Relaxed structures from a DFT study of interstitial H next to interstitial O in Al2O3 (R-3c)

They can include metastable forms, forms that only their symmetry keeps from distorting, and reference structures, such as a clean host or a free molecule. Many lattices were held, and may come from another functional. Learned potentials proposed many of the starting structures, and made any amorphous part.

A supercell with the defect (76 Al, 1 H and 115 O atoms, net moment 1 μB), relaxed in HSE06:
192
Lattice="4.7596 10.9917 -4.3321 7.1393 -9.6178 -4.3321 -11.8989 -1.374 -4.3321" pbc="T T T"
Al 0.002 -0.015 -11.063
Al 0.003 -2.768 -10.598
Al -2.388 1.36 -10.574
Al 2.376 1.361 -10.585
O -3.024 -2.944 -9.896
O -3.096 -5.428 -9.761
O -0.894 -4.155 -9.757
O -0.728 -1.281 -9.751
O -3.107 2.87 -9.761
O -3.103 5.386 -9.756
O 1.652 -2.859 -9.748
O 4.031 -1.261 -9.749
O -3.315 -0.02 -9.719
O 1.451 -0.008 -9.743
O 6.216 -0.003 -9.737
O -0.74 1.244 -9.731
O 4.027 1.258 -9.747
O 1.652 2.845 -9.74
O -0.924 4.095 -9.738
Al -2.38 -1.462 -8.961
Al -4.746 -5.537 -8.914
Al 0.02 -5.509 -8.907
Al 2.377 -1.374 -8.904
Al 7.142 -1.387 -8.906
Al 0.002 2.728 -8.892
Al 4.75 2.747 -8.904
Al -4.752 2.796 -8.908
Al -2.379 6.864 -8.91
Al -2.356 -4.161 -8.455
Al -4.782 0.091 -8.478
Al -4.761 -8.279 -8.417
Al 2.383 -4.12 -8.421
Al -0.023 -0.013 -8.41
Al 4.756 -0.005 -8.422
Al 9.527 -0.011 -8.42
Al -2.376 4.124 -8.421
Al 2.377 4.121 -8.424
Al -4.758 8.244 -8.423
O -3.98 -2.049 -8.156
O -3.834 -9.64 -7.575
O -6.414 -8.374 -7.574
O -1.647 -8.367 -7.582
O -4.031 -6.83 -7.57
O 0.737 -6.763 -7.58
O -6.22 -5.523 -7.585
O -1.445 -5.518 -7.585
O 3.307 -5.489 -7.57
O -3.996 -4.403 -7.582
O 0.733 -4.239 -7.579
O 5.491 -4.231 -7.578
O -6.444 -2.663 -7.557
O 7.863 -2.655 -7.613
O -1.647 -2.647 -7.592
O 3.107 -2.634 -7.58
O 0.915 -1.376 -7.578
O 5.682 -1.384 -7.59
O 10.462 -1.392 -7.61
O -6.434 -0.107 -7.607
O -1.685 -0.13 -7.557
O 3.106 -0.114 -7.58
O 7.872 -0.118 -7.587
O 0.722 1.476 -7.578
O 5.475 1.499 -7.6
O 10.244 1.472 -7.563
O -4.013 1.63 -7.621
O 3.295 2.75 -7.582
O 8.058 2.739 -7.571
O -6.223 2.763 -7.579
O -1.453 2.752 -7.572
O 0.729 4.009 -7.581
O 5.48 4.017 -7.58
O -4.029 4.069 -7.591
O -6.404 5.607 -7.588
O -1.645 5.613 -7.592
O 3.105 5.614 -7.59
O -3.83 6.881 -7.581
O 0.921 6.88 -7.605
O -6.405 8.127 -7.58
O -1.645 8.137 -7.591
O -4.023 9.726 -7.582
O -4.001 -0.6 -6.983
Al -4.768 -2.959 -6.82
Al 9.526 -2.78 -6.79
Al 7.118 1.362 -6.765
Al -7.15 -6.884 -6.741
Al -2.372 -6.89 -6.741
Al 2.377 -6.851 -6.717
Al -0.008 -2.754 -6.747
Al 4.762 -2.746 -6.741
Al -7.131 1.377 -6.741
Al -2.389 1.402 -6.711
Al 2.376 1.372 -6.739
Al -4.755 5.516 -6.737
Al 0.003 5.502 -6.748
Al 4.754 5.502 -6.746
Al -2.376 9.62 -6.735
H -4.756 -0.84 -6.369
Al -4.752 -5.581 -6.259
Al -0.006 -5.497 -6.261
Al 4.764 -5.496 -6.25
Al -7.167 -1.383 -6.263
Al 2.376 -1.377 -6.257
Al 7.148 -1.374 -6.253
Al -9.508 2.725 -6.264
Al -4.747 2.773 -6.268
Al 0.004 2.755 -6.251
Al 4.751 2.755 -6.263
Al -2.377 6.875 -6.262
Al 2.381 6.873 -6.27
Al 7.141 6.875 -6.263
Al 2.381 -9.61 -6.202
Al -2.362 -1.306 -6.19
O -3.33 -2.729 -5.467
O 6.343 0.153 -5.502
O 4.036 -9.731 -5.395
O 1.648 -8.124 -5.391
O 6.415 -8.138 -5.399
O -0.923 -6.874 -5.418
O 3.839 -6.863 -5.395
O -3.106 -5.625 -5.412
O 1.645 -5.605 -5.414
O 6.414 -5.623 -5.414
O -5.48 -4.037 -5.438
O -0.739 -4.007 -5.423
O 4.033 -4.011 -5.413
O -8.066 -2.755 -5.414
O 1.453 -2.751 -5.418
O 6.234 -2.751 -5.402
O -10.242 -1.49 -5.412
O -0.72 -1.478 -5.401
O 4.029 -1.494 -5.417
O -5.536 -1.45 -5.359
O -7.863 0.111 -5.415
O 1.654 0.11 -5.413
O -10.435 1.358 -5.417
O -5.651 1.371 -5.412
O -0.897 1.394 -5.4
O 3.828 1.38 -5.421
O -7.853 2.623 -5.417
O 1.655 2.639 -5.418
O -3.103 2.663 -5.404
O 6.41 2.67 -5.426
O -5.475 4.239 -5.411
O -0.728 4.242 -5.414
O 4.03 4.237 -5.422
O -3.297 5.51 -5.409
O 1.46 5.496 -5.432
O 6.213 5.51 -5.422
O -0.727 6.759 -5.433
O 4.031 6.759 -5.428
O 1.654 8.354 -5.421
O 6.413 8.354 -5.417
O 3.843 9.614 -5.411
O -3.013 0.172 -5.21
Al 4.76 -8.244 -4.557
Al -2.389 -4.119 -4.588
Al 2.373 -4.123 -4.575
Al -9.512 -0.007 -4.569
Al 0.011 0.013 -4.557
Al 4.754 0 -4.59
Al -2.38 4.138 -4.57
Al 2.381 4.122 -4.583
Al 4.764 8.24 -4.577
Al -4.732 0.067 -4.453
Al 2.374 -6.872 -4.079
Al 4.752 -2.767 -4.096
Al -4.761 -2.729 -4.103
Al 0.001 -2.744 -4.094
Al -7.139 1.373 -4.092
Al 2.385 1.377 -4.093
Al -0.001 5.487 -4.102
Al 4.763 5.498 -4.1
Al -2.346 1.4 -4.033
O 0.917 -4.119 -3.256
O 3.102 -2.867 -3.253
O -1.66 -2.849 -3.266
O 3.297 -0.004 -3.251
O 0.928 4.115 -3.257
O 3.115 5.369 -3.269
O 3.1 -5.386 -3.249
O -4.033 -1.256 -3.225
O 0.735 -1.265 -3.247
O -6.21 0.023 -3.218
O -1.425 0.013 -3.2
O -4.02 1.289 -3.184
O 0.742 1.265 -3.241
O -1.638 2.875 -3.229
O 3.115 2.858 -3.25
Al -2.372 -1.368 -2.396
Al 2.377 -1.38 -2.409
Al 0.015 2.749 -2.398
Al 0.007 -0.002 -1.913
